Relaxed structures from a DFT study of an adlayer of acac on Ni/Si-terminated NiSi(111)

They can include metastable forms and reference structures, such as a clean host or a free molecule. Learned potentials proposed many of the starting structures, and made any amorphous part.

A slab (C20H28Ni42O8Si48), relaxed in rev-vdW-DF2 with the first 51 atoms held:
146
Lattice="12.2077 0 0 -3.6401 9.4845 0 0 0 30" pbc="T T F"
Si 10.925 0.632 6
Si 5.643 3.794 6
Si 0.36 6.955 6
Ni 10.224 2.833 6.214
Ni 4.942 5.995 6.214
Ni -0.341 9.156 6.214
Si 5.426 0.475 6.349
Si 0.144 3.637 6.349
Si 7.069 6.798 6.349
Si 1.746 1.488 6.425
Si 8.671 4.65 6.425
Si 3.389 7.811 6.425
Ni 3.874 2.291 6.56
Ni -1.409 5.453 6.56
Ni 5.516 8.614 6.56
Si 8.455 1.331 6.774
Si 3.172 4.492 6.774
Si -2.11 7.654 6.774
Ni 6.365 2.25 7.511
Ni 1.083 5.412 7.511
Ni 8.008 8.573 7.511
Ni -0.119 1.743 7.78
Ni 6.806 4.905 7.78
Ni 1.523 8.066 7.78
Si 9.998 2.662 8.517
Si 4.716 5.824 8.517
Si -0.567 8.985 8.517
Ni 2.372 1.702 8.731
Ni 9.297 4.863 8.731
Ni 4.015 8.025 8.731
Si 6.102 0.357 8.942
Si 4.499 2.505 8.866
Si 0.82 3.518 8.942
Si -0.783 5.667 8.866
Si 7.745 6.68 8.942
Si 6.142 8.828 8.866
Ni 8.229 1.16 9.077
Ni 2.947 4.321 9.077
Ni -2.336 7.483 9.077
Si 0.603 0.2 9.291
Si 7.528 3.361 9.291
Si 2.246 6.522 9.291
Ni 10.721 1.119 10.028
Ni 5.438 4.28 10.028
Ni 0.156 7.441 10.028
Ni 4.236 0.612 10.296
Ni -1.046 3.773 10.296
Ni 5.879 6.934 10.296
Si 2.147 1.531 11.033
Si 9.072 4.692 11.033
Si 3.789 7.854 11.033
Ni 1.448 3.737 11.204
Ni 8.369 6.919 11.239
Ni 6.723 0.587 11.271
Si 8.871 1.367 11.43
Si 5.173 2.391 11.449
Si 3.573 4.52 11.425
Si -1.698 7.675 11.424
Si 6.815 8.725 11.367
Ni 0.418 0.013 11.545
Si -0.09 5.539 11.466
Ni 7.337 3.157 11.554
Ni 2.056 6.351 11.591
Si 6.655 5.393 11.686
Si 1.341 8.563 11.724
Si -0.317 2.248 11.822
Ni 9.705 3.102 12.732
Ni 4.415 6.273 12.695
Ni 4.964 8.937 12.826
Ni -0.895 9.425 12.756
Ni 3.294 2.607 12.853
Ni -1.954 5.771 12.863
Ni 7.47 8.762 13.489
Si 1.265 3.5 13.555
Si 8.206 6.519 13.591
Si 6.58 0.259 13.664
Ni 5.795 2.506 13.668
Ni 0.557 5.713 13.672
Ni 6.361 5.048 13.796
Ni 1.144 8.231 13.869
Si 0.864 0.277 14.02
Si 7.838 3.421 13.976
Si 9.677 1.021 14.104
Ni -0.539 2.062 14.073
Si 4.266 4.264 14.089
Si 2.677 6.676 14.141
Si -0.948 7.431 14.068
Si 4.215 0.966 14.203
Si 5.897 7.283 14.176
Si -1.121 4.246 14.388
O 8.501 3.618 15.572
O 3.742 4.668 15.647
O 0.794 0.308 15.707
O 9.108 0.909 15.71
O -1.66 7.529 15.681
O 3.731 0.856 15.843
O 6.01 7.267 15.863
C 0.025 1.553 15.972
H 1.939 2.627 15.967
H 1.097 5.211 16.017
C 3.146 5.976 15.963
O -1.256 4.566 16.112
H 6.114 4.782 16.547
C 1.063 2.466 16.61
H 6.19 3.044 16.676
C 8.09 4.009 16.743
C 1.818 5.728 16.659
H 6.186 0.494 16.8
C 4.095 0.109 16.878
C 9.815 1.099 16.853
H 0.636 3.436 16.858
H 1.38 6.699 16.941
C -1.539 8.012 16.873
C 11.145 1.322 16.971
C 3.982 6.675 16.99
C 5.252 7.122 16.963
C 6.645 3.965 17.069
C 10.422 4.611 17.308
H 8.796 7.08 17.319
C -0.375 8.636 17.408
C 5.373 0.493 17.547
H 1.43 1.992 17.545
C 9.071 4.441 17.626
H 2.001 5.127 17.566
C -2.685 7.747 17.792
H 5.298 1.516 17.949
H 8.311 0.112 18.024
C 8.906 1.036 18.047
H 11.471 1.433 18.017
H 8.194 1.875 18.021
H 3.543 6.668 17.994
H -3.179 8.71 17.996
H 6.466 4.067 18.148
H 6.639 8.295 18.122
H -0.183 5.752 18.19
C 6.036 7.383 18.217
C -0.838 4.905 18.433
H 6.737 6.547 18.383
H 1.997 9.283 18.356
H -0.172 8.369 18.451
H -0.187 4.034 18.611
H 8.778 4.639 18.656
H -2.344 7.334 18.755
H 9.47 1.089 18.987
H 5.378 7.454 19.093
H -1.386 5.115 19.36

A slab (C20H28Ni42O8Si48), relaxed in rev-vdW-DF2 with the first 51 atoms held:
146
Lattice="12.2077 0 0 -3.6401 9.4845 0 0 0 30" pbc="T T F"
Si 10.925 0.632 6
Si 5.643 3.794 6
Si 0.36 6.955 6
Ni 10.224 2.833 6.214
Ni 4.942 5.995 6.214
Ni -0.341 9.156 6.214
Si 5.426 0.475 6.349
Si 0.144 3.637 6.349
Si 7.069 6.798 6.349
Si 1.746 1.488 6.425
Si 8.671 4.65 6.425
Si 3.389 7.811 6.425
Ni 3.874 2.291 6.56
Ni -1.409 5.453 6.56
Ni 5.516 8.614 6.56
Si 8.455 1.331 6.774
Si 3.172 4.492 6.774
Si -2.11 7.654 6.774
Ni 6.365 2.25 7.511
Ni 1.083 5.412 7.511
Ni 8.008 8.573 7.511
Ni -0.119 1.743 7.78
Ni 6.806 4.905 7.78
Ni 1.523 8.066 7.78
Si 9.998 2.662 8.517
Si 4.716 5.824 8.517
Si -0.567 8.985 8.517
Ni 2.372 1.702 8.731
Ni 9.297 4.863 8.731
Ni 4.015 8.025 8.731
Si 6.102 0.357 8.942
Si 4.499 2.505 8.866
Si 0.82 3.518 8.942
Si -0.783 5.667 8.866
Si 7.745 6.68 8.942
Si 6.142 8.828 8.866
Ni 8.229 1.16 9.077
Ni 2.947 4.321 9.077
Ni -2.336 7.483 9.077
Si 0.603 0.2 9.291
Si 7.528 3.361 9.291
Si 2.246 6.522 9.291
Ni 10.721 1.119 10.028
Ni 5.438 4.28 10.028
Ni 0.156 7.441 10.028
Ni 4.236 0.612 10.296
Ni -1.046 3.773 10.296
Ni 5.879 6.934 10.296
Si 2.147 1.531 11.033
Si 9.072 4.692 11.033
Si 3.789 7.854 11.033
Ni 8.36 6.881 11.23
Ni 1.441 3.753 11.251
Ni 6.693 0.573 11.364
Si 8.853 1.345 11.41
Si 3.577 4.541 11.403
Si -0.103 5.55 11.444
Si -1.705 7.657 11.402
Si 6.825 8.709 11.448
Si 5.167 2.398 11.461
Ni -3.236 9.472 11.549
Ni 7.315 3.144 11.594
Ni 2.059 6.345 11.59
Si -0.266 2.221 11.735
Si 6.618 5.388 11.73
Si 1.304 8.523 11.708
Ni 9.803 3.162 12.583
Ni 4.418 6.278 12.738
Ni -0.846 9.387 12.687
Ni 3.295 2.635 12.816
Ni 4.929 8.918 12.83
Ni -1.968 5.803 12.86
Si 1.259 3.419 13.615
Ni 0.541 5.684 13.627
Si 8.227 6.664 13.621
Ni 5.734 2.643 13.711
Ni 7.414 8.88 13.671
Si 7.952 3.493 13.832
Si 6.621 0.101 13.887
Si 0.915 0.266 13.857
Si 9.57 1.176 13.875
Ni -0.541 1.933 13.913
Ni 6.448 5.11 13.899
Ni 1.113 8.214 13.878
Si 4.252 4.339 14.029
Si 4.211 0.955 14.087
Si 2.626 6.644 14.203
Si 5.852 7.322 14.237
Si -1.016 7.404 14.15
Si -1.089 4.168 14.26
O 8.325 2.027 14.916
C 7.149 1.229 15.454
O 3.715 4.605 15.596
O 4.042 1.076 15.817
O -1.081 7.486 15.843
C 6.127 2.276 15.86
O 10.579 4.227 15.883
O 5.846 7.253 15.91
H 1.06 4.945 15.999
C 3.053 5.853 16
H -0.445 1.753 16.3
H 8.546 8.614 16.329
C 4.859 1.968 16.375
H 6.599 3.102 16.41
H 4.955 9.424 16.408
C 7.701 0.52 16.672
C 1.725 5.496 16.672
H 8.739 6.883 16.658
H 0.622 3.047 16.849
C -1.691 8.02 16.921
C 10.713 3.475 16.982
O 8.009 4.778 17.006
H 1.199 6.415 16.974
C 5.108 7.051 17.022
C 9.042 7.887 16.996
C -0.329 2.543 17.072
C 3.866 6.532 17.051
H 3.307 9.313 17.077
H 7.979 1.258 17.445
C 4.329 2.608 17.612
H 3.233 2.673 17.584
H 1.923 4.889 17.572
H 4.764 3.606 17.75
H 0.19 8.503 17.709
C -0.886 8.552 17.887
C 9.794 3.539 17.996
C 8.512 4.217 17.992
H 3.418 6.513 18.05
H 8.701 8.085 18.017
H -0.265 2.052 18.051
H 6.185 8.518 18.174
C 5.836 7.476 18.259
H 6.73 6.847 18.384
H 4.616 1.984 18.478
H 10.039 2.965 18.891
H 5.201 7.378 19.148
C -1.331 9.179 19.125
H 6.716 4.511 19.154
C 7.748 4.173 19.307
O 1.147 0.039 19.371
H 7.751 3.161 19.74
H 0.762 9.405 19.767
H 8.237 4.836 20.041
C -0.256 9.402 20.181
H 3.187 0.853 20.719
H -0.316 8.58 20.912

A slab (C25H35Ni42O10Si48), relaxed in rev-vdW-DF2 with the first 51 atoms held:
160
Lattice="12.2077 0 0 -3.6401 9.4845 0 0 0 30" pbc="T T F"
Si 10.925 0.632 6
Si 5.643 3.794 6
Si 0.36 6.955 6
Ni 10.224 2.833 6.214
Ni 4.942 5.995 6.214
Ni -0.341 9.156 6.214
Si 5.426 0.475 6.349
Si 0.144 3.637 6.349
Si 7.069 6.798 6.349
Si 1.746 1.488 6.425
Si 8.671 4.65 6.425
Si 3.389 7.811 6.425
Ni 3.874 2.291 6.56
Ni -1.409 5.453 6.56
Ni 5.516 8.614 6.56
Si 8.455 1.331 6.774
Si 3.172 4.492 6.774
Si -2.11 7.654 6.774
Ni 6.365 2.25 7.511
Ni 1.083 5.412 7.511
Ni 8.008 8.573 7.511
Ni -0.119 1.743 7.78
Ni 6.806 4.905 7.78
Ni 1.523 8.066 7.78
Si 9.998 2.662 8.517
Si 4.716 5.824 8.517
Si -0.567 8.985 8.517
Ni 2.372 1.702 8.731
Ni 9.297 4.863 8.731
Ni 4.015 8.025 8.731
Si 6.102 0.357 8.942
Si 4.499 2.505 8.866
Si 0.82 3.518 8.942
Si -0.783 5.667 8.866
Si 7.745 6.68 8.942
Si 6.142 8.828 8.866
Ni 8.229 1.16 9.077
Ni 2.947 4.321 9.077
Ni -2.336 7.483 9.077
Si 0.603 0.2 9.291
Si 7.528 3.361 9.291
Si 2.246 6.522 9.291
Ni 10.721 1.119 10.028
Ni 5.438 4.28 10.028
Ni 0.156 7.441 10.028
Ni 4.236 0.612 10.296
Ni -1.046 3.773 10.296
Ni 5.879 6.934 10.296
Si 2.147 1.531 11.033
Si 9.072 4.692 11.033
Si 3.789 7.854 11.033
Ni 8.389 6.891 11.239
Ni 1.428 3.765 11.254
Ni 6.669 0.564 11.408
Si 8.842 1.332 11.39
Si 5.142 2.391 11.434
Si 3.554 4.525 11.374
Si -1.685 7.716 11.447
Si 6.856 8.695 11.446
Si -0.119 5.561 11.47
Ni 0.411 0.011 11.577
Ni 7.307 3.125 11.554
Ni 2.041 6.358 11.59
Si -0.253 2.227 11.712
Si 6.649 5.391 11.788
Si 1.206 8.532 11.755
Ni 9.822 3.145 12.537
Ni 4.472 6.253 12.584
Ni 3.275 2.644 12.823
Ni 4.933 8.89 12.774
Ni -1.969 5.805 12.884
Ni -1.025 9.388 12.96
Ni 5.749 2.629 13.646
Si 8.238 6.741 13.611
Si 1.249 3.428 13.652
Si 7.959 3.443 13.748
Ni 0.544 5.695 13.676
Ni 7.373 8.874 13.723
Si 6.606 0.046 13.834
Si 9.599 1.158 13.823
Ni -0.53 1.922 13.866
Si 4.294 4.347 13.944
Ni 1.054 8.242 13.927
Ni 6.515 5.137 14.005
Si 2.657 6.724 14.035
Si 4.178 0.991 14.133
Si -1.1 4.138 14.247
Si 5.747 7.332 14.213
Si -1.057 7.376 14.247
Si 0.822 0.23 14.384
O 8.36 1.959 14.823
C 7.179 1.187 15.349
O 3.73 4.763 15.492
C 6.214 2.313 15.667
C 3.564 6.194 15.722
O 4.121 1.211 15.87
O 10.46 3.983 15.87
C 4.945 6.899 15.918
O 6.518 5.159 16.031
O -1.047 7.442 15.972
O 0.838 0.168 16.115
H 6.776 3.088 16.194
H 9.084 5.737 16.304
C 5.026 2.029 16.363
H 8.431 7.397 16.384
H 8.576 0.013 16.506
H 0.886 3.777 16.454
H 0.364 5.448 16.465
H 4.76 7.793 16.508
C 7.627 0.541 16.639
H 2.226 2.315 16.721
C 5.827 5.978 16.665
H 1.692 6.719 16.736
C 9.071 6.661 16.897
C 0.281 4.502 17.019
C 2.713 6.404 16.975
H 3.199 9.342 16.995
C -1.143 4.108 17.054
C -1.777 7.239 17.066
O 6.803 8.721 17.145
C 0.735 0.876 17.233
H 7.783 1.327 17.395
C 1.919 1.698 17.576
H 2.678 5.473 17.559
H 3.121 7.196 17.615
C 4.799 2.614 17.714
H 3.934 3.294 17.729
H 2.751 1.01 17.768
O 8.167 3.475 17.792
H 8.618 6.448 17.872
O 0.814 8.605 17.899
H 5.701 3.145 18.034
H 0.693 4.626 18.026
C 10.721 0.008 18.074
C -0.302 0.816 18.126
C 5.844 5.943 18.161
C 10.445 3.966 18.273
C -1.297 7.555 18.315
H 4.602 1.787 18.416
H 1.742 2.328 18.457
H 6.558 5.19 18.512
H 4.833 5.707 18.53
H 6.1 6.943 18.535
C 9.069 3.719 18.607
C -0.068 8.224 18.683
H -0.191 1.451 19.006
H -1.1 4.144 19.122
H -1.969 7.307 19.139
H 5.201 9.104 19.087
C 9.799 0.116 19.283
H 9.619 1.168 19.547
C 8.718 3.832 20.088
C 0.088 8.502 20.176
H 6.64 9.126 20.155
H 7.805 3.259 20.298
H 8.521 4.891 20.328
H 1.095 8.887 20.376
H -0.656 9.25 20.498
H 9.533 3.496 20.746
H -0.091 7.595 20.774

A slab (C25H35Ni42O10Si48), relaxed in rev-vdW-DF2 with the first 51 atoms held:
160
Lattice="12.2077 0 0 -3.6401 9.4845 0 0 0 30" pbc="T T F"
Si 10.925 0.632 6
Si 5.643 3.794 6
Si 0.36 6.955 6
Ni 10.224 2.833 6.214
Ni 4.942 5.995 6.214
Ni -0.341 9.156 6.214
Si 5.426 0.475 6.349
Si 0.144 3.637 6.349
Si 7.069 6.798 6.349
Si 1.746 1.488 6.425
Si 8.671 4.65 6.425
Si 3.389 7.811 6.425
Ni 3.874 2.291 6.56
Ni -1.409 5.453 6.56
Ni 5.516 8.614 6.56
Si 8.455 1.331 6.774
Si 3.172 4.492 6.774
Si -2.11 7.654 6.774
Ni 6.365 2.25 7.511
Ni 1.083 5.412 7.511
Ni 8.008 8.573 7.511
Ni -0.119 1.743 7.78
Ni 6.806 4.905 7.78
Ni 1.523 8.066 7.78
Si 9.998 2.662 8.517
Si 4.716 5.824 8.517
Si -0.567 8.985 8.517
Ni 2.372 1.702 8.731
Ni 9.297 4.863 8.731
Ni 4.015 8.025 8.731
Si 6.102 0.357 8.942
Si 4.499 2.505 8.866
Si 0.82 3.518 8.942
Si -0.783 5.667 8.866
Si 7.745 6.68 8.942
Si 6.142 8.828 8.866
Ni 8.229 1.16 9.077
Ni 2.947 4.321 9.077
Ni -2.336 7.483 9.077
Si 0.603 0.2 9.291
Si 7.528 3.361 9.291
Si 2.246 6.522 9.291
Ni 10.721 1.119 10.028
Ni 5.438 4.28 10.028
Ni 0.156 7.441 10.028
Ni 4.236 0.612 10.296
Ni -1.046 3.773 10.296
Ni 5.879 6.934 10.296
Si 2.147 1.531 11.033
Si 9.072 4.692 11.033
Si 3.789 7.854 11.033
Ni 8.388 6.891 11.238
Ni 1.428 3.765 11.255
Ni 6.67 0.564 11.407
Si 8.843 1.333 11.391
Si 5.142 2.391 11.435
Si 3.554 4.524 11.374
Si -1.686 7.715 11.446
Si 6.855 8.695 11.444
Si -0.118 5.56 11.472
Ni 0.41 0.01 11.576
Ni 7.306 3.125 11.554
Ni 2.041 6.358 11.591
Si -0.253 2.228 11.713
Si 6.649 5.39 11.787
Si 1.208 8.531 11.754
Ni 9.821 3.146 12.539
Ni 4.472 6.253 12.584
Ni 3.274 2.645 12.825
Ni 4.933 8.889 12.774
Ni -1.969 5.806 12.885
Ni -1.025 9.389 12.956
Ni 5.748 2.628 13.648
Si 8.237 6.74 13.609
Si 1.248 3.429 13.654
Si 7.958 3.44 13.75
Ni 0.544 5.697 13.678
Ni 7.372 8.874 13.718
Si 6.606 0.044 13.833
Si 9.598 1.157 13.825
Ni -0.533 1.926 13.866
Si 4.294 4.347 13.946
Ni 1.053 8.24 13.925
Ni 6.515 5.135 14.004
Si 2.659 6.725 14.037
Si 4.178 0.988 14.131
Si 5.75 7.331 14.212
Si -1.059 7.38 14.246
Si -1.099 4.141 14.25
Si 0.82 0.233 14.374
O 8.358 1.958 14.825
C 7.178 1.183 15.35
O 3.731 4.766 15.494
C 6.211 2.307 15.67
C 3.568 6.197 15.723
O 4.121 1.199 15.869
O 10.466 3.985 15.875
C 4.951 6.899 15.918
O 6.518 5.153 16.029
O -1.067 7.459 15.969
O 0.799 0.167 16.108
H 6.771 3.082 16.198
H 9.078 5.74 16.287
C 5.023 2.019 16.364
H 8.405 7.392 16.368
H 8.581 0.014 16.505
H 0.897 3.893 16.466
H 0.311 5.542 16.495
H 4.771 7.792 16.51
C 7.628 0.534 16.638
H 2.176 2.343 16.634
C 5.828 5.972 16.664
H 1.712 6.766 16.746
C 9.051 6.663 16.882
C 0.26 4.585 17.035
C 2.721 6.41 16.98
H 3.205 9.327 16.988
C -1.15 4.14 17.06
C -1.805 7.256 17.058
C 0.707 0.902 17.209
O 6.795 8.713 17.193
H 7.778 1.317 17.398
C 1.882 1.752 17.511
H 2.653 5.469 17.542
H 3.155 7.173 17.639
H 2.721 1.078 17.72
C 4.789 2.603 17.715
H 3.927 3.286 17.723
O 8.172 3.454 17.782
H 8.597 6.442 17.854
O 0.788 8.606 17.906
H 5.69 3.131 18.041
H 0.66 4.716 18.046
C 10.722 0.014 18.107
C -0.312 0.841 18.123
C 5.838 5.93 18.159
C 10.436 3.985 18.277
C -1.341 7.588 18.308
H 4.584 1.776 18.413
H 1.705 2.407 18.373
H 6.562 5.186 18.51
H 4.829 5.673 18.521
H 6.074 6.932 18.54
C 9.064 3.705 18.603
C -0.115 8.261 18.681
H -0.196 1.495 18.988
H -1.119 4.183 19.13
H -2.023 7.351 19.128
H 5.196 9.172 19.124
C 9.825 0.114 19.334
H 9.716 1.155 19.669
C 8.703 3.795 20.084
C 0.011 8.582 20.169
H 6.645 9.036 20.165
H 7.816 3.18 20.286
H 8.455 4.843 20.326
H 1.007 8.992 20.375
H -0.754 9.321 20.461
H 9.529 3.495 20.744
H -0.158 7.686 20.786

A slab (C25H35Ni42O10Si48), relaxed in rev-vdW-DF2 with the first 51 atoms held:
160
Lattice="12.2077 0 0 -3.6401 9.4845 0 0 0 30" pbc="T T F"
Si 10.925 0.632 6
Si 5.643 3.794 6
Si 0.36 6.955 6
Ni 10.224 2.833 6.214
Ni 4.942 5.995 6.214
Ni -0.341 9.156 6.214
Si 5.426 0.475 6.349
Si 0.144 3.637 6.349
Si 7.069 6.798 6.349
Si 1.746 1.488 6.425
Si 8.671 4.65 6.425
Si 3.389 7.811 6.425
Ni 3.874 2.291 6.56
Ni -1.409 5.453 6.56
Ni 5.516 8.614 6.56
Si 8.455 1.331 6.774
Si 3.172 4.492 6.774
Si -2.11 7.654 6.774
Ni 6.365 2.25 7.511
Ni 1.083 5.412 7.511
Ni 8.008 8.573 7.511
Ni -0.119 1.743 7.78
Ni 6.806 4.905 7.78
Ni 1.523 8.066 7.78
Si 9.998 2.662 8.517
Si 4.716 5.824 8.517
Si -0.567 8.985 8.517
Ni 2.372 1.702 8.731
Ni 9.297 4.863 8.731
Ni 4.015 8.025 8.731
Si 6.102 0.357 8.942
Si 4.499 2.505 8.866
Si 0.82 3.518 8.942
Si -0.783 5.667 8.866
Si 7.745 6.68 8.942
Si 6.142 8.828 8.866
Ni 8.229 1.16 9.077
Ni 2.947 4.321 9.077
Ni -2.336 7.483 9.077
Si 0.603 0.2 9.291
Si 7.528 3.361 9.291
Si 2.246 6.522 9.291
Ni 10.721 1.119 10.028
Ni 5.438 4.28 10.028
Ni 0.156 7.441 10.028
Ni 4.236 0.612 10.296
Ni -1.046 3.773 10.296
Ni 5.879 6.934 10.296
Si 2.147 1.531 11.033
Si 9.072 4.692 11.033
Si 3.789 7.854 11.033
Ni 1.441 3.764 11.223
Ni 8.401 6.907 11.206
Ni 6.697 0.569 11.425
Si 8.844 1.36 11.401
Si 3.575 4.521 11.401
Si -0.117 5.555 11.444
Si -1.687 7.696 11.432
Si 6.868 8.706 11.429
Si 5.184 2.395 11.467
Ni 0.42 0.01 11.559
Ni 7.324 3.169 11.644
Ni 2.055 6.341 11.582
Si -0.262 2.225 11.704
Si 6.673 5.406 11.677
Si 1.26 8.521 11.708
Ni 9.785 3.158 12.612
Ni 4.425 6.254 12.696
Ni 3.308 2.615 12.824
Ni 4.989 8.848 12.786
Ni -1.962 5.772 12.903
Ni -0.977 9.382 12.875
Si 1.263 3.398 13.555
Ni 0.544 5.64 13.614
Si 8.251 6.71 13.552
Ni 5.777 2.59 13.746
Ni 7.442 8.876 13.694
Si 9.61 1.124 13.817
Ni 6.441 5.089 13.785
Ni -0.516 1.889 13.855
Ni 1.131 8.162 13.857
Si 3.042 9.414 13.859
Si 4.258 0.906 14.03
Si 8.008 3.467 13.999
Si 4.296 4.298 14.035
Si 2.643 6.574 14.126
Si 5.9 7.273 14.227
Si -1.002 7.394 14.152
Si -1.05 4.095 14.259
Si 0.88 0.208 14.364
O 8.363 1.868 14.863
C 7.211 1.041 15.399
O 8.119 4.359 15.559
O 3.843 4.606 15.636
C 6.135 2.073 15.718
H 2.416 2.379 15.746
O 4.081 0.887 15.798
C 3.108 5.841 15.935
O 5.936 7.139 15.913
O -0.757 7.583 15.863
O -1.268 4.036 15.992
H 1.17 4.831 15.978
O 0.976 0.174 16.143
H 9.413 6.026 16.081
H 0.815 2.897 16.246
C 4.964 1.616 16.402
H 6.598 2.818 16.366
H 5.065 9.388 16.412
C 7.772 0.425 16.647
C 1.731 2.399 16.598
C 1.771 5.514 16.579
H 1.215 6.45 16.698
H 8.795 7.582 16.658
C 8.067 4.112 16.849
C 3.833 6.65 16.945
C 9.473 6.751 16.899
H 5.975 4.665 16.991
C 5.079 7.149 16.967
C -1.35 7.257 17.004
C 1.331 1.053 17.068
H 3.406 9.215 17.087
C 10.5 3.738 17.19
H 8.011 1.218 17.377
H 2.164 3.003 17.398
C 9.159 3.638 17.561
C 6.892 4.652 17.594
H 1.95 5.083 17.581
O 1.34 8.458 17.745
C 4.688 2.003 17.812
H 4.444 3.08 17.838
H 7.129 5.697 17.846
H 9.145 6.319 17.847
H 3.262 6.852 17.855
H 6.347 8.587 17.959
H 0.133 4.315 18.118
H 3.852 1.422 18.212
C -0.733 7.382 18.232
C 5.642 7.784 18.205
H -0.286 2.591 18.314
C -0.695 3.617 18.281
C 1.28 0.856 18.435
H 5.586 1.843 18.425
H 6.735 4.113 18.539
H 8.988 3.46 18.624
C 0.536 7.98 18.561
H 6.209 7.073 18.823
H 4.826 8.179 18.826
O 8.459 8.455 18.905
H 1.738 1.673 18.999
H -1.341 7.044 19.072
H -1.154 3.822 19.256
C -2.965 9.334 19.278
C 0.907 8.021 20.041
H 1.864 7.494 20.179
H 1.074 9.068 20.339
H 0.151 7.575 20.701
C -2.643 9.467 20.764
H 2.066 0.175 20.939
H 0.439 0.835 21.186
H -2.954 8.556 21.289

A slab (C25H35Ni42O10Si48), relaxed in rev-vdW-DF2 with the first 51 atoms held:
160
Lattice="12.2077 0 0 -3.6401 9.4845 0 0 0 30" pbc="T T F"
Si 10.925 0.632 6
Si 5.643 3.794 6
Si 0.36 6.955 6
Ni 10.224 2.833 6.214
Ni 4.942 5.995 6.214
Ni -0.341 9.156 6.214
Si 5.426 0.475 6.349
Si 0.144 3.637 6.349
Si 7.069 6.798 6.349
Si 1.746 1.488 6.425
Si 8.671 4.65 6.425
Si 3.389 7.811 6.425
Ni 3.874 2.291 6.56
Ni -1.409 5.453 6.56
Ni 5.516 8.614 6.56
Si 8.455 1.331 6.774
Si 3.172 4.492 6.774
Si -2.11 7.654 6.774
Ni 6.365 2.25 7.511
Ni 1.083 5.412 7.511
Ni 8.008 8.573 7.511
Ni -0.119 1.743 7.78
Ni 6.806 4.905 7.78
Ni 1.523 8.066 7.78
Si 9.998 2.662 8.517
Si 4.716 5.824 8.517
Si -0.567 8.985 8.517
Ni 2.372 1.702 8.731
Ni 9.297 4.863 8.731
Ni 4.015 8.025 8.731
Si 6.102 0.357 8.942
Si 4.499 2.505 8.866
Si 0.82 3.518 8.942
Si -0.783 5.667 8.866
Si 7.745 6.68 8.942
Si 6.142 8.828 8.866
Ni 8.229 1.16 9.077
Ni 2.947 4.321 9.077
Ni -2.336 7.483 9.077
Si 0.603 0.2 9.291
Si 7.528 3.361 9.291
Si 2.246 6.522 9.291
Ni 10.721 1.119 10.028
Ni 5.438 4.28 10.028
Ni 0.156 7.441 10.028
Ni 4.236 0.612 10.296
Ni -1.046 3.773 10.296
Ni 5.879 6.934 10.296
Si 2.147 1.531 11.033
Si 9.072 4.692 11.033
Si 3.789 7.854 11.033
Ni 1.436 3.767 11.222
Ni 8.409 6.916 11.203
Ni 6.673 0.566 11.421
Si 8.837 1.329 11.411
Si 5.179 2.393 11.368
Si 3.57 4.518 11.418
Si -0.114 5.559 11.433
Si -1.677 7.725 11.451
Si 6.852 8.702 11.456
Ni 0.42 0.011 11.572
Ni 7.351 3.174 11.567
Ni 2.058 6.343 11.583
Si -0.265 2.225 11.702
Si 6.68 5.407 11.683
Si 1.237 8.52 11.759
Ni 9.76 3.133 12.612
Ni 4.435 6.243 12.685
Ni 3.32 2.578 12.777
Ni 4.947 8.855 12.828
Ni -1.961 5.765 12.883
Ni -0.93 9.399 12.935
Ni 5.832 2.527 13.503
Si 1.272 3.348 13.547
Si 8.249 6.688 13.543
Ni 0.56 5.612 13.593
Ni 7.417 8.845 13.716
Ni -0.521 1.859 13.843
Ni 6.456 5.034 13.782
Si 9.596 1.118 13.854
Ni 1.151 8.178 13.926
Si 6.637 0.104 13.972
Si 7.952 3.337 14.017
Si 4.347 4.215 14.003
Si 2.679 6.595 14.119
Si -0.982 7.38 14.123
Si 4.317 0.975 14.168
Si -1.062 4.078 14.222
Si 5.89 7.212 14.238
Si 0.873 0.182 14.376
O 8.416 1.876 14.951
O 8.018 4.301 15.541
C 7.327 0.893 15.647
O 3.786 4.5 15.565
O -0.784 7.55 15.824
O 4.148 1.111 15.857
H 2.364 2.342 15.858
H 1.139 4.777 15.906
C 3.099 5.747 15.898
O 5.951 6.928 15.914
O -1.331 4.046 15.952
H 5.428 9.126 16.026
H 9.401 5.97 16.057
O 0.929 0.11 16.157
H 0.687 2.804 16.179
C 6.416 1.615 16.549
C 1.742 5.451 16.517
C 8.255 0.15 16.555
C 1.587 2.357 16.628
H 1.205 6.398 16.632
C 5.068 1.572 16.719
H 8.765 7.51 16.655
C 7.989 3.991 16.81
C 9.461 6.689 16.88
H 5.879 4.355 16.985
C 3.846 6.476 16.95
C 5.11 6.922 16.985
C -1.366 7.22 16.975
C 1.212 1.004 17.095
C 10.44 3.726 17.143
H 4.005 8.924 17.116
H 8.717 0.86 17.262
H 6.916 1.917 17.471
H 1.918 2.988 17.451
C 9.108 3.534 17.5
H 1.896 5.014 17.519
C 6.803 4.44 17.571
O 1.374 8.358 17.611
H 6.979 5.504 17.776
H 9.146 6.243 17.827
H 4.017 3.032 17.885
H 3.282 6.658 17.868
C 4.471 2.036 18.014
H 6.396 8.316 18.012
H 0.057 4.379 18.054
C -0.734 7.385 18.183
C 5.692 7.508 18.24
H 3.686 1.334 18.322
C -0.769 3.69 18.255
H -0.364 2.669 18.366
C 1.126 0.817 18.463
H 6.712 3.928 18.537
C 0.557 7.978 18.462
H 8.947 3.323 18.558
H 5.229 2.09 18.804
H 6.259 6.782 18.838
H 4.885 7.888 18.882
O 8.452 8.316 18.944
H 1.532 1.662 19.023
H -1.327 7.085 19.049
H -1.246 3.963 19.205
C -3.069 9.274 19.313
C 0.918 8.092 19.939
H 1.794 8.742 20.054
H 1.169 7.091 20.332
H 0.081 8.474 20.542
C -2.829 9.478 20.808
H 1.786 0.453 21.024
H 0.033 0.665 21.209
H -2.919 8.514 21.325
